Relaxed structures from a DFT study of these cases:
- Al on Ga's site with added H near the interface of amorphous SiO2 on amorphous InGaZnO4
- Al on Ga's site near the interface of amorphous SiO2 on amorphous InGaZnO4

They can include metastable forms and reference structures, such as a clean host or a free molecule. Learned potentials proposed many of the starting structures, and made any amorphous part.

A periodic cell (Ga20HIn20O150Si35Zn20, charge -1), relaxed in r2SCAN:
246
Lattice="11 0 0 0 11 0 0 0 26.3236" pbc="T T T"
O 6.841 4.539 0.003
O 4.737 10.327 0.107
O 7.584 9.969 0.184
Si 9.273 10.067 0.151
O 6.703 1.887 0.42
O 9.726 0.536 0.503
O 1.46 7.493 0.517
O 4.604 3.723 0.552
Zn 0.396 5.789 0.62
Zn 8.817 2.148 0.657
O 2.074 2.551 0.71
Ga 6.28 0.155 0.8
O 2.016 10.486 0.753
In 5.365 5.788 0.918
O 9.493 6.053 1.036
O 6.607 7.461 1.19
O 9.91 9.001 1.218
Zn 2.915 3.901 1.958
Ga 0.72 8.654 1.994
In 1.762 0.994 2.142
In 8.566 7.538 2.079
O 8.997 3.234 2.23
O 1 4.777 2.242
O 4.243 5.377 2.645
O 6.165 10.876 2.598
Ga 10.642 3.64 2.903
O 2.381 8.361 2.91
Zn 4.85 9.425 2.9
O 6.006 2.929 3.137
O 3.48 10.829 3.115
O 10.669 7.48 3.194
O 0.623 10.273 3.159
O 0.388 2.027 3.337
O 3.067 2.481 3.343
Zn 7.826 2.469 3.545
Zn 3.485 6.947 3.613
In 4.906 1.277 3.746
Ga 5.552 4.584 3.775
O 8.017 8.63 3.797
O 7.068 5.642 3.855
Zn 0.633 5.978 4.037
Ga 2.217 9.851 4.098
O 5.03 8.043 4.181
O 8.496 0.872 4.392
Zn 7.264 10.323 4.474
O 10.317 4.5 4.561
In 10.637 0.606 4.689
O 2.34 6.141 4.932
Zn 6.762 7.346 4.892
In 9.809 8.33 4.949
Ga 2.567 2.244 5.132
O 1.859 0.546 5.291
O 5.447 10.801 5.282
In 8.379 4.941 5.414
O 4.834 4.787 5.453
O 7.289 3.143 5.64
O 4.409 2.167 5.677
O 2.652 8.998 5.68
O 8.536 6.947 5.909
O 10.733 9.881 5.921
Zn 4.721 8.966 6.004
O 0.128 7.024 6.086
O 1.895 3.597 6.187
Ga 3.169 5.029 6.254
O 10.251 1.832 6.386
Zn 10.915 3.666 6.413
Ga 1.828 7.545 6.514
O 7.925 10.181 6.453
In 8.123 1.337 6.561
Ga 5.611 3.521 6.685
Ga 4.708 0.708 6.915
O 6.118 7.803 6.868
In 2.019 10.497 7.241
O 9.462 4.773 7.307
O 2.98 6.419 7.426
Ga 9.976 6.629 7.525
O 6.144 1.643 7.639
O 6.617 4.885 7.649
Ga 7.478 8.833 7.635
O 4.238 10.041 7.618
O 3.017 1.283 7.75
O 4.032 3.947 7.843
Zn 10.066 9.906 7.774
O 9.155 8.148 8.223
O 1.548 8.613 8.165
Ga 2.515 2.902 8.368
Zn 5.711 6.581 8.389
Zn 10.444 1.652 8.486
O 8.569 2.25 8.457
O 0.518 0.063 8.58
Ga 7.97 4.009 8.588
O 0.663 3.255 8.675
H 8.966 10.719 8.737
O 0.335 6.163 8.786
O 6.811 9.33 9.29
In 2.292 6.944 9.388
Ga 6.521 1.462 9.523
O 4.36 7.605 9.504
Ga 10.825 4.636 9.64
In 4.717 9.614 9.701
Zn 4.793 4.1 9.769
O 6.566 3.313 9.887
O 8.974 4.79 9.951
Zn 0.998 9.658 10.037
O 4.982 0.629 10.08
O 3.135 2.932 10.177
O 6.374 6.206 10.391
In 8.42 9.88 10.522
O 3.541 5.499 10.555
O 7.672 0.851 10.839
O 2.823 10.104 10.829
O 10.423 10.34 10.959
In 3.228 1.099 11.149
O 1.434 7.95 11.08
Ga 8.002 5.867 11.175
O 0.597 4.934 11.299
Ga 4.82 6.72 11.289
O 9.877 2.499 11.408
Zn 2.403 4.191 11.477
O 9.129 7.222 11.585
In 7.82 2.763 11.74
Ga 10.697 0.903 11.896
O 4.785 8.475 12.034
O 1.373 1.649 12.071
In 0.176 6.876 12.339
O 5.781 2.543 12.391
O 7.568 9.518 12.447
Zn 10.653 3.822 12.622
O 7.647 4.692 12.553
In 2.733 8.902 12.734
O 4.621 5.734 13.054
O 3.696 1.145 13.219
Zn 8.556 8.053 13.281
Zn 7.989 0.232 13.375
O 2.525 4.162 13.424
O 2.224 6.854 13.399
Ga 5.827 9.246 13.426
O 9.984 0.07 13.456
Si 5.232 1.566 13.601
O 6.048 0.145 13.667
O 10.286 5.473 13.651
O 10.421 8.386 13.68
O 1.409 10.116 13.79
O 8.284 2.108 13.906
In 6.043 4.258 13.896
Si 3.173 5.62 13.87
In 1.978 2.106 14.079
O 10.911 2.688 14.173
Si 10.869 9.864 14.164
O 6.871 7.933 14.345
O 4.165 9.248 14.488
Si 9.481 2.53 14.939
O 5.278 2.561 14.85
Si 9.786 5.436 15.19
O 6.353 5.483 15.447
O 9.078 4.009 15.498
O 3.453 5.613 15.465
O 8.739 6.643 15.493
Si 7.111 6.858 15.575
O 10.393 9.997 15.725
Si 4.103 9.751 16.044
O 2.144 2.124 16.061
O 0.092 5.599 16.124
O 9.706 1.527 16.186
O 5.413 10.66 16.29
O 2.79 10.598 16.451
O 7.926 10.724 16.578
Si 9.523 10.989 16.656
Si 3.648 5.138 17.004
O 6.679 7.542 16.98
O 4.467 3.77 17.091
O 4.222 8.524 17.084
Si 2.525 1.047 17.168
Si 6.544 0.206 17.283
O 6.383 1.812 17.442
Si 0.622 5.495 17.628
O 2.158 4.988 17.652
Si 5.294 7.566 17.823
O 4.519 6.161 17.916
O 3.851 1.439 18.033
Si 5.025 2.55 17.961
O 10.002 10.761 18.178
O 1.341 0.936 18.267
O 0.554 6.994 18.259
O 10.648 4.533 18.507
O 6.429 10.581 18.778
Si 10.969 0.711 19.057
O 10.112 2.066 19.293
O 5.743 8.101 19.299
O 5.388 3.109 19.448
O 2.575 8.112 19.597
Si 1.127 7.388 19.703
Si 10.367 3.574 19.776
Si 5.846 9.611 19.918
O 3.127 4.039 20.428
O 4.316 9.953 20.353
O 0.292 0.037 20.483
O 0.135 8.402 20.485
O 1.313 6.035 20.557
O 0.666 3.514 20.727
Si 4.704 3.856 20.686
O 9.123 4.108 20.696
O 5.279 5.358 20.902
Si 3.304 8.812 20.871
Si 1.779 4.596 21.096
Si 0.584 9.714 21.343
O 6.697 9.749 21.28
O 4.024 7.639 21.743
O 2.151 9.546 21.734
O 4.925 3.003 22.042
Si 5.01 6.411 22.098
Si 8.796 3.966 22.277
O 6.464 6.994 22.439
O 7.511 3.024 22.508
O 1.933 4.763 22.687
O 10.793 9.809 22.727
Si 6.719 10.346 22.805
O 6.048 0.819 22.865
O 8.889 8.027 22.902
Si 6.086 2.417 22.997
O 10.117 3.424 23.029
O 8.495 5.405 23.015
O 8.3 10.59 23.13
Si 7.825 6.877 23.258
O 4.379 5.581 23.369
Si 9.413 9.472 23.452
Si 2.912 5.093 23.913
O 6.048 9.361 23.874
O 5.774 2.872 24.521
Si 10.535 3.436 24.599
O 2.341 6.376 24.732
O 0.722 2.356 24.792
O 2.944 3.721 24.787
O 7.529 6.904 24.86
O 9.69 9.443 25.034
O 3.007 0.959 25.134
O 2.834 9.102 25.105
O 10.866 4.93 25.194
Si 2.225 2.389 25.424
O 9.115 3.155 25.371
In 8.673 5.266 25.69
Si 2.695 7.598 25.748
In 6.142 8.461 25.689
Si 3.137 10.505 25.921
Si 5.922 3.193 26.099
O 4.248 7.288 26.243

A periodic cell (Ga20HIn20O150Si35Zn20, net moment 1 μB), relaxed in r2SCAN:
246
Lattice="11 0 0 0 11 0 0 0 26.3236" pbc="T T T"
Si 9.304 10.091 0.129
O 4.731 10.299 0.111
O 7.612 9.982 0.192
O 6.721 1.901 0.397
O 9.748 0.555 0.511
O 1.538 7.478 0.502
Zn 8.829 2.164 0.635
O 4.642 3.742 0.561
Zn 0.46 5.775 0.568
Ga 6.272 0.172 0.734
O 2.149 2.516 0.719
O 2.056 10.435 0.789
In 5.407 5.799 0.921
O 9.557 6.002 0.992
O 6.647 7.473 1.165
O 9.987 9.023 1.172
In 8.644 7.535 1.934
Ga 0.886 8.722 1.89
Zn 2.996 3.88 1.965
In 1.851 1.005 2.174
O 9.029 3.246 2.214
O 1.065 4.747 2.195
O 6.078 10.846 2.521
O 4.291 5.386 2.662
Zn 4.646 9.357 2.697
O 2.644 8.453 2.822
Ga 10.68 3.645 2.869
O 10.91 7.489 3.093
O 0.709 10.263 3.14
O 6.019 2.884 3.185
O 0.428 2.035 3.315
O 3.515 10.903 3.268
O 3.129 2.524 3.434
Zn 7.87 2.536 3.544
Zn 3.596 6.962 3.665
O 8.159 8.58 3.682
Ga 5.578 4.565 3.784
Zn 7.478 10.343 3.81
In 4.976 1.253 3.911
O 7.047 5.676 3.895
Zn 0.789 5.936 3.891
Ga 2.242 9.846 4.13
O 5.083 8.14 4.201
O 8.527 0.869 4.371
O 10.37 4.563 4.515
In 10.668 0.631 4.66
Zn 6.814 7.452 4.849
In 9.957 8.234 4.811
O 2.399 6.153 4.941
Ga 2.584 2.224 5.189
O 5.971 10.619 5.182
O 1.797 0.558 5.363
In 8.424 5.032 5.392
O 4.799 4.605 5.454
O 7.343 3.219 5.596
O 2.666 8.996 5.696
O 10.666 9.871 5.796
O 4.32 1.884 5.878
O 8.568 7.048 5.899
Zn 4.755 9.052 5.999
H 6.453 10.79 6.008
O 0.167 7.027 6.121
O 1.917 3.587 6.281
Ga 3.187 5.016 6.268
O 10.283 1.92 6.354
Zn 10.926 3.766 6.351
In 8.191 1.486 6.5
Ga 1.869 7.531 6.532
Ga 5.668 3.522 6.739
O 6.144 7.909 6.934
In 1.949 10.512 7.241
O 8.059 10.484 7.164
O 9.464 4.834 7.312
O 3.01 6.397 7.454
Ga 9.98 6.702 7.541
O 6.19 1.788 7.584
Zn 9.958 9.906 7.613
O 4.23 10.158 7.57
Ga 4.497 0.983 7.653
O 6.617 4.928 7.669
Ga 7.461 8.846 7.824
O 4.061 3.908 7.906
O 2.721 1.307 8.13
O 1.589 8.644 8.176
O 9.171 8.211 8.308
Ga 2.433 3.079 8.447
Zn 5.662 6.593 8.389
O 0.278 0.004 8.48
Zn 10.48 1.741 8.453
O 8.571 2.276 8.493
Ga 7.981 4.078 8.631
O 0.602 3.344 8.759
O 0.336 6.249 8.816
Ga 6.766 1.483 9.428
In 2.292 6.991 9.419
O 4.356 7.641 9.5
O 6.822 9.197 9.532
O 4.984 0.761 9.665
Ga 10.785 4.747 9.677
In 4.727 9.636 9.719
O 6.633 3.314 9.919
Zn 4.846 4.126 9.855
O 8.951 4.933 9.962
Zn 0.912 9.657 9.987
O 3.135 3.051 10.249
O 6.284 6.128 10.442
O 3.484 5.573 10.588
O 2.833 10.144 10.738
O 7.664 0.709 10.825
In 8.355 9.622 10.873
O 10.306 10.338 10.873
In 3.139 1.148 10.999
O 1.386 8.027 11.104
Ga 7.924 5.87 11.247
O 0.54 5 11.344
Ga 4.774 6.752 11.332
O 9.772 2.523 11.418
Zn 2.365 4.283 11.536
O 8.96 7.331 11.665
Ga 10.576 0.902 11.841
In 7.74 2.665 11.814
O 1.269 1.623 11.976
O 4.754 8.521 12.045
O 5.706 2.507 12.34
In 0.142 6.929 12.368
Zn 10.565 3.851 12.613
O 7.604 4.649 12.591
In 2.692 8.954 12.734
O 7.564 9.498 12.802
O 3.6 1.122 13.075
O 4.567 5.74 13.085
O 9.921 0.075 13.426
O 2.184 6.883 13.402
Si 5.109 1.55 13.542
O 2.455 4.184 13.467
Ga 5.75 9.217 13.525
O 10.217 5.516 13.645
Zn 8.508 7.933 13.551
O 5.93 0.147 13.673
Zn 7.908 0.216 13.712
O 10.401 8.41 13.711
O 1.365 10.185 13.765
In 5.958 4.24 13.901
Si 3.114 5.641 13.904
In 1.895 2.055 14.001
O 8.209 2.115 14.004
O 10.848 2.707 14.15
Si 10.832 9.906 14.157
O 6.651 7.783 14.4
O 4.073 9.228 14.514
O 5.104 2.555 14.781
Si 9.452 2.564 14.976
Si 9.746 5.469 15.192
O 8.649 6.667 15.423
O 9.069 4.043 15.534
O 6.346 5.327 15.539
O 3.416 5.662 15.493
Si 6.997 6.756 15.626
O 10.366 10.046 15.719
O 2.105 2.046 15.978
O 0.031 5.693 16.13
Si 4.043 9.704 16.082
O 9.703 1.565 16.218
O 5.372 10.6 16.286
O 2.733 10.539 16.5
O 7.888 10.77 16.482
Si 9.492 0.023 16.661
Si 3.587 5.129 17.019
O 6.638 7.436 17.045
Si 2.464 1.023 17.14
O 4.391 3.751 17.064
O 4.196 8.469 17.101
Si 6.502 0.193 17.252
O 6.309 1.794 17.394
O 2.087 4.963 17.634
Si 0.572 5.524 17.631
Si 4.96 2.538 17.937
Si 5.246 7.516 17.876
O 3.784 1.429 18.011
O 4.451 6.121 17.973
O 1.259 0.953 18.216
O 9.917 10.777 18.191
O 0.553 7.012 18.28
O 10.584 4.559 18.487
O 6.45 10.549 18.739
Si 10.915 0.727 19.052
O 10.065 2.084 19.292
O 5.719 8.088 19.327
O 5.357 3.105 19.411
O 2.589 8.112 19.61
Si 1.136 7.398 19.723
Si 10.339 3.594 19.761
Si 5.852 9.612 19.906
O 4.326 9.972 20.338
O 3.125 4.053 20.407
O 0.281 0.055 20.466
O 0.149 8.421 20.494
O 1.313 6.046 20.581
O 0.659 3.525 20.681
Si 4.702 3.869 20.656
O 9.116 4.137 20.699
O 5.282 5.372 20.869
Si 3.321 8.829 20.873
Si 1.775 4.593 21.084
Si 0.6 9.742 21.335
O 6.71 9.76 21.26
O 2.168 9.582 21.721
O 4.047 7.663 21.753
O 4.939 3.019 22.012
Si 5.022 6.414 22.079
Si 8.815 3.973 22.28
O 6.483 6.976 22.439
O 7.52 3.049 22.521
O 1.936 4.713 22.68
O 10.816 9.84 22.723
O 6.056 0.837 22.84
Si 6.736 10.368 22.781
O 8.902 8.053 22.868
Si 6.089 2.434 22.978
O 10.14 3.406 23.009
O 8.542 5.415 23.036
O 8.316 10.618 23.094
Si 7.857 6.892 23.24
O 4.385 5.563 23.334
Si 9.425 9.499 23.421
Si 2.93 5.059 23.89
O 6.073 9.389 23.861
O 5.76 2.874 24.505
Si 10.569 3.418 24.577
O 2.365 6.347 24.711
O 0.745 2.333 24.806
O 2.97 3.695 24.782
O 7.585 6.931 24.848
O 9.691 9.472 25.005
O 3.004 0.922 25.132
O 2.84 9.085 25.077
O 10.912 4.912 25.159
O 9.144 3.148 25.345
Si 2.251 2.367 25.424
In 8.711 5.256 25.628
Si 2.749 7.571 25.705
In 6.188 8.454 25.654
Si 3.14 10.472 25.906
Si 5.941 3.211 26.075
O 4.301 7.278 26.191
O 6.872 4.55 26.287

A periodic cell (Ga20HIn20O150Si35Zn20, net moment 1 μB), relaxed in r2SCAN:
246
Lattice="11 0 0 0 11 0 0 0 26.3236" pbc="T T T"
Si 9.309 10.067 0.117
O 4.739 10.286 0.073
O 7.617 9.961 0.156
O 6.73 1.883 0.38
O 9.756 0.534 0.475
O 1.524 7.457 0.503
Zn 8.835 2.14 0.606
O 4.646 3.72 0.556
Zn 0.446 5.756 0.579
Ga 6.279 0.152 0.714
O 2.148 2.496 0.724
O 2.066 10.421 0.799
In 5.4 5.783 0.916
O 9.541 5.997 0.99
O 6.628 7.466 1.157
O 9.978 9.014 1.185
In 8.62 7.531 1.926
Ga 0.879 8.688 1.903
Zn 3.006 3.845 1.968
In 1.881 0.983 2.191
O 9.042 3.204 2.2
O 1.062 4.715 2.195
O 6.099 10.804 2.486
O 4.293 5.346 2.658
Zn 4.701 9.342 2.723
O 2.641 8.409 2.821
Ga 10.695 3.587 2.861
O 10.9 7.455 3.091
O 6.014 2.816 3.192
O 0.713 10.219 3.174
O 0.441 1.987 3.336
O 3.523 10.877 3.26
O 3.143 2.497 3.446
Zn 7.868 2.451 3.494
Zn 3.614 6.928 3.655
O 8.134 8.54 3.695
Ga 5.575 4.501 3.772
O 7.04 5.626 3.868
Zn 0.784 5.903 3.886
Zn 7.416 10.303 3.885
In 5.018 1.169 3.986
Ga 2.273 9.802 4.115
O 5.095 8.095 4.191
O 8.549 0.831 4.367
O 10.384 4.507 4.506
In 10.681 0.573 4.688
In 9.933 8.207 4.797
O 2.406 6.127 4.938
Zn 6.805 7.383 4.856
Ga 2.591 2.209 5.192
O 5.97 10.662 5.202
In 8.431 4.957 5.33
O 1.807 0.541 5.397
O 4.805 4.6 5.447
O 7.328 3.181 5.592
O 2.715 8.995 5.691
O 10.546 9.836 5.848
O 4.318 1.904 5.918
O 8.586 6.958 5.894
Zn 4.859 9.146 5.953
O 0.178 6.993 6.077
O 1.918 3.57 6.292
Zn 10.937 3.697 6.331
Ga 3.201 4.994 6.289
H 6.929 10.467 6.283
O 10.278 1.864 6.373
Ga 1.904 7.492 6.437
In 8.178 1.452 6.481
Ga 5.668 3.508 6.732
O 6.167 7.878 6.922
O 7.725 10.405 6.957
O 9.457 4.734 7.278
In 2.082 10.516 7.263
O 3.053 6.426 7.435
Ga 9.977 6.579 7.468
Ga 4.561 0.966 7.649
O 6.207 1.817 7.623
O 4.255 10.142 7.606
O 6.607 4.901 7.68
Ga 7.516 8.759 7.83
Zn 10.499 9.448 7.75
O 4.051 3.945 7.91
O 1.466 8.616 8.062
O 2.8 1.307 8.193
Zn 5.576 6.575 8.318
O 9.212 8.129 8.27
Zn 10.495 1.662 8.433
O 8.578 2.204 8.498
Ga 2.453 3.074 8.473
O 0.392 10.975 8.524
Ga 7.988 4.037 8.614
O 0.615 3.28 8.798
O 0.344 6.177 8.757
In 2.256 7.017 9.378
Ga 6.798 1.484 9.461
O 4.339 7.668 9.486
O 6.903 9.193 9.526
O 5.039 0.737 9.707
Ga 10.788 4.704 9.677
Zn 4.888 4.173 9.847
In 4.8 9.633 9.76
O 6.668 3.312 9.939
O 8.949 4.945 9.924
Zn 0.986 9.794 10.135
O 3.19 3.083 10.268
O 6.238 6.087 10.427
O 3.437 5.62 10.575
O 2.877 10.165 10.778
O 7.685 0.719 10.878
In 8.379 9.643 10.92
O 10.31 10.404 10.888
In 3.194 1.178 11.005
O 1.38 8.061 11.075
Ga 7.904 5.873 11.209
O 0.534 5.026 11.338
Ga 4.748 6.764 11.314
O 9.778 2.579 11.43
Zn 2.364 4.306 11.527
O 8.939 7.339 11.646
In 7.747 2.689 11.839
Ga 10.579 0.965 11.864
O 1.292 1.643 11.969
O 4.782 8.535 12.036
In 0.139 6.955 12.344
O 5.709 2.523 12.352
Zn 10.569 3.897 12.633
O 7.604 4.682 12.59
In 2.715 8.966 12.751
O 7.581 9.506 12.84
O 3.609 1.133 13.09
O 4.556 5.753 13.076
O 9.929 0.108 13.435
O 2.181 6.907 13.393
O 2.44 4.207 13.463
Ga 5.766 9.226 13.535
Si 5.117 1.565 13.556
Zn 8.504 7.91 13.553
O 5.938 0.161 13.681
Zn 7.915 0.236 13.732
O 10.22 5.556 13.652
O 10.392 8.434 13.68
O 1.366 10.191 13.757
In 5.95 4.263 13.896
Si 3.106 5.659 13.9
In 1.905 2.079 13.997
O 8.214 2.136 14.015
O 10.854 2.724 14.147
Si 10.832 9.922 14.148
O 6.642 7.772 14.397
O 4.085 9.233 14.515
O 5.11 2.574 14.791
Si 9.463 2.58 14.982
Si 9.753 5.492 15.2
O 8.649 6.684 15.432
O 9.087 4.061 15.541
O 6.354 5.326 15.547
O 3.416 5.675 15.489
Si 6.995 6.76 15.632
O 10.366 10.047 15.711
O 2.103 2.062 15.977
O 0.039 5.718 16.134
Si 4.048 9.715 16.083
O 9.716 1.572 16.217
O 5.381 10.604 16.285
O 2.738 10.555 16.488
O 7.895 10.78 16.479
Si 9.501 0.029 16.657
Si 3.588 5.137 17.014
O 6.632 7.447 17.045
Si 2.468 1.036 17.136
O 4.396 3.762 17.062
O 4.191 8.482 17.105
Si 6.509 0.2 17.252
O 6.316 1.8 17.389
O 2.09 4.963 17.629
Si 0.577 5.532 17.635
Si 4.967 2.547 17.931
Si 5.241 7.527 17.879
O 3.791 1.438 18.003
O 4.446 6.132 17.971
O 1.266 0.959 18.215
O 9.927 10.778 18.185
O 0.568 7.017 18.288
O 10.585 4.565 18.483
O 6.453 10.555 18.739
Si 10.921 0.729 19.049
O 10.068 2.086 19.284
O 5.718 8.095 19.328
O 5.367 3.111 19.404
O 2.602 8.12 19.619
Si 1.154 7.398 19.731
Si 10.339 3.596 19.755
Si 5.86 9.618 19.91
O 3.124 4.024 20.402
O 4.338 9.979 20.354
O 0.285 0.053 20.461
O 0.162 8.416 20.502
O 1.338 6.042 20.58
O 0.658 3.526 20.674
Si 4.704 3.862 20.653
O 9.116 4.136 20.694
O 5.262 5.373 20.865
Si 3.329 8.837 20.885
Si 1.782 4.581 21.081
Si 0.604 9.743 21.336
O 6.731 9.764 21.255
O 2.173 9.591 21.727
O 4.049 7.667 21.764
O 4.95 3.01 22.005
Si 5.016 6.409 22.082
Si 8.819 3.965 22.276
O 6.485 6.961 22.427
O 7.53 3.033 22.512
O 1.942 4.696 22.677
O 10.811 9.84 22.718
O 6.063 0.826 22.844
Si 6.739 10.356 22.784
O 8.905 8.037 22.86
Si 6.098 2.425 22.974
O 10.15 3.405 23
O 8.539 5.404 23.036
O 8.315 10.598 23.124
Si 7.855 6.881 23.235
O 4.384 5.557 23.338
Si 9.43 9.478 23.426
O 6.059 9.364 23.841
Si 2.929 5.046 23.892
O 5.767 2.874 24.497
Si 10.568 3.413 24.572
O 2.355 6.334 24.706
O 0.741 2.328 24.809
O 2.968 3.684 24.787
O 7.575 6.922 24.841
O 9.715 9.426 25.006
O 2.993 0.908 25.13
O 2.825 9.069 25.079
O 10.906 4.905 25.161
O 9.137 3.142 25.328
Si 2.247 2.354 25.428
In 8.705 5.249 25.622
In 6.168 8.444 25.643
Si 2.735 7.556 25.706
Si 3.138 10.458 25.904
Si 5.947 3.196 26.071
O 4.288 7.259 26.189
O 6.873 4.538 26.292

A periodic cell (Ga20HIn20O150Si35Zn20, net moment 1 μB), relaxed in r2SCAN:
246
Lattice="11 0 0 0 11 0 0 0 26.3236" pbc="T T T"
Si 9.294 10.093 0.127
O 7.601 9.982 0.184
O 4.692 10.296 0.159
O 6.689 1.889 0.408
O 9.742 0.563 0.478
O 4.609 3.748 0.546
O 1.535 7.478 0.517
Zn 8.802 2.16 0.625
Zn 0.428 5.8 0.579
O 2.101 2.525 0.693
Ga 6.265 0.154 0.756
O 1.991 10.419 0.779
In 5.404 5.802 0.923
O 9.527 6.035 1.016
O 6.636 7.483 1.164
O 9.974 9.042 1.186
Zn 2.977 3.905 1.919
Ga 0.886 8.745 1.894
In 8.614 7.579 1.966
In 1.802 1.019 2.143
O 9.02 3.213 2.222
O 1.05 4.755 2.186
O 6.083 10.839 2.547
O 4.292 5.413 2.66
Zn 4.609 9.386 2.66
O 2.654 8.484 2.831
Ga 10.67 3.645 2.862
O 6.031 2.943 3.135
O 10.904 7.505 3.086
O 0.69 10.266 3.173
O 3.477 10.951 3.185
O 0.412 2.036 3.336
O 3.097 2.547 3.354
Zn 7.851 2.494 3.543
Zn 3.627 6.997 3.665
O 8.12 8.648 3.726
In 4.96 1.299 3.798
Ga 5.588 4.601 3.787
O 7.082 5.692 3.858
Zn 0.791 5.952 3.883
Ga 2.258 9.905 4.135
Zn 7.259 10.339 4.08
O 5.123 8.19 4.189
O 8.467 0.842 4.443
O 10.372 4.577 4.491
In 10.652 0.62 4.678
Zn 6.836 7.428 4.845
In 9.943 8.248 4.794
O 2.406 6.207 4.925
Ga 2.557 2.277 5.111
O 1.839 0.581 5.364
In 8.432 5.01 5.368
O 5.765 10.9 5.372
O 4.851 4.79 5.467
O 7.287 3.24 5.604
O 4.381 2.146 5.709
O 2.703 9.062 5.7
O 10.523 9.892 5.833
O 8.599 7.021 5.896
Zn 4.869 9.095 5.964
O 0.194 7.06 6.085
O 1.925 3.639 6.192
O 10.269 1.925 6.31
Zn 10.955 3.748 6.315
Ga 3.193 5.06 6.266
In 8.133 1.5 6.496
Ga 1.903 7.569 6.465
Ga 5.632 3.582 6.729
O 6.236 7.915 6.927
Ga 4.761 0.773 6.969
O 9.503 4.797 7.268
In 2.114 10.554 7.304
O 3.053 6.482 7.421
Ga 10.042 6.615 7.491
O 4.33 10.082 7.622
O 8.227 10.554 7.574
O 6.161 1.764 7.662
O 6.634 4.927 7.7
Zn 10.376 9.642 7.744
O 3.069 1.309 7.892
O 4.057 4.008 7.885
Ga 7.568 8.718 7.889
O 1.499 8.666 8.132
O 9.277 8.128 8.305
Zn 10.511 1.732 8.371
O 8.64 2.303 8.421
Ga 2.563 2.963 8.429
Zn 5.646 6.587 8.364
O 0.436 0.066 8.524
H 8.168 10.925 8.475
Ga 7.989 4.029 8.629
O 0.717 3.273 8.735
O 0.395 6.159 8.764
In 2.292 6.978 9.384
Ga 6.486 1.474 9.54
O 4.363 7.623 9.508
Ga 10.838 4.661 9.639
O 6.886 9.097 9.561
Zn 4.854 4.177 9.842
In 4.761 9.604 9.762
O 6.617 3.298 9.934
O 8.991 4.894 9.934
O 4.976 0.613 10.098
Zn 0.974 9.679 10.076
O 3.195 2.983 10.238
O 6.287 6.083 10.448
O 3.481 5.555 10.585
O 7.733 0.694 10.65
O 2.804 10.093 10.807
In 8.371 9.606 10.932
O 10.321 10.325 10.868
In 3.175 1.103 11.106
O 1.384 7.965 11.083
Ga 7.947 5.823 11.22
O 0.552 4.947 11.325
Ga 4.784 6.72 11.34
O 9.808 2.482 11.425
Zn 2.376 4.225 11.501
O 8.962 7.295 11.665
In 7.781 2.596 11.787
Ga 10.616 0.874 11.861
O 1.302 1.605 12.024
O 4.78 8.487 12.059
O 5.766 2.453 12.375
In 0.149 6.883 12.351
Zn 10.575 3.824 12.612
O 7.657 4.592 12.565
In 2.708 8.901 12.748
O 7.593 9.489 12.846
O 4.601 5.7 13.082
O 3.627 1.115 13.174
O 9.945 0.038 13.434
O 2.483 4.152 13.447
O 2.21 6.842 13.392
Ga 5.765 9.191 13.543
Si 5.153 1.525 13.594
O 10.231 5.489 13.644
Zn 8.52 7.886 13.554
O 5.96 0.115 13.722
O 10.413 8.368 13.704
Zn 7.935 0.179 13.828
O 1.381 10.125 13.781
In 6.022 4.211 13.89
Si 3.145 5.602 13.894
In 1.922 2.073 14.047
O 8.245 2.084 14.011
O 10.873 2.7 14.163
Si 10.848 9.86 14.163
O 6.664 7.75 14.403
O 4.089 9.198 14.529
O 5.176 2.547 14.818
Si 9.479 2.545 14.986
Si 9.764 5.446 15.192
O 8.665 6.643 15.426
O 9.086 4.022 15.543
O 6.367 5.299 15.541
O 3.433 5.621 15.486
Si 7.012 6.729 15.633
O 10.364 10.003 15.723
O 2.104 2.04 16.028
O 0.053 5.675 16.122
Si 4.053 9.685 16.093
O 9.738 1.537 16.221
O 5.378 10.585 16.303
O 2.744 10.524 16.507
O 7.897 10.769 16.461
Si 9.508 10.998 16.662
Si 3.599 5.106 17.019
O 6.652 7.415 17.048
O 4.391 3.722 17.082
O 4.208 8.452 17.114
Si 2.474 0.998 17.17
Si 6.515 0.176 17.261
O 6.32 1.774 17.422
O 2.099 4.961 17.638
Si 0.582 5.516 17.628
Si 5.26 7.495 17.882
O 3.797 1.4 18.038
Si 4.967 2.517 17.959
O 4.468 6.098 17.968
O 1.273 0.903 18.249
O 9.916 10.755 18.195
O 0.549 7.008 18.27
O 10.59 4.551 18.48
O 6.483 10.514 18.74
Si 10.909 0.708 19.061
O 10.07 2.075 19.272
O 5.731 8.064 19.334
O 5.359 3.093 19.43
O 2.582 8.109 19.598
Si 1.131 7.394 19.713
Si 10.337 3.584 19.751
Si 5.862 9.591 19.908
O 4.332 9.959 20.32
O 3.117 4.043 20.412
O 0.24 0.049 20.489
O 0.145 8.414 20.489
O 1.308 6.039 20.564
O 0.651 3.518 20.679
Si 4.694 3.862 20.668
O 9.105 4.12 20.681
O 5.273 5.366 20.876
Si 3.314 8.828 20.86
Si 1.765 4.588 21.081
Si 0.588 9.731 21.339
O 6.706 9.751 21.269
O 4.028 7.659 21.745
O 2.164 9.59 21.704
O 4.921 3.015 22.027
Si 5.004 6.412 22.079
Si 8.797 3.971 22.263
O 6.458 6.987 22.445
O 7.505 3.045 22.507
O 1.915 4.725 22.676
O 10.816 9.809 22.735
O 6.053 0.834 22.84
Si 6.732 10.366 22.788
O 8.883 8.045 22.87
Si 6.081 2.431 22.982
O 10.121 3.417 23.002
O 8.517 5.415 23
O 8.314 10.61 23.102
Si 7.838 6.882 23.234
O 4.365 5.564 23.334
Si 9.417 9.484 23.428
Si 2.913 5.052 23.888
O 6.058 9.397 23.872
O 5.759 2.873 24.51
Si 10.54 3.426 24.573
O 2.35 6.33 24.728
O 0.715 2.337 24.781
O 2.956 3.675 24.758
O 7.565 6.91 24.843
O 9.679 9.45 25.012
O 2.971 0.907 25.138
O 2.83 9.074 25.082
O 10.879 4.918 25.17
O 9.114 3.154 25.34
Si 2.219 2.359 25.404
In 8.691 5.261 25.661
Si 2.74 7.561 25.712
In 6.181 8.446 25.65
Si 3.108 10.461 25.919
Si 5.918 3.204 26.084
O 4.296 7.272 26.187
O 6.857 4.537 26.311
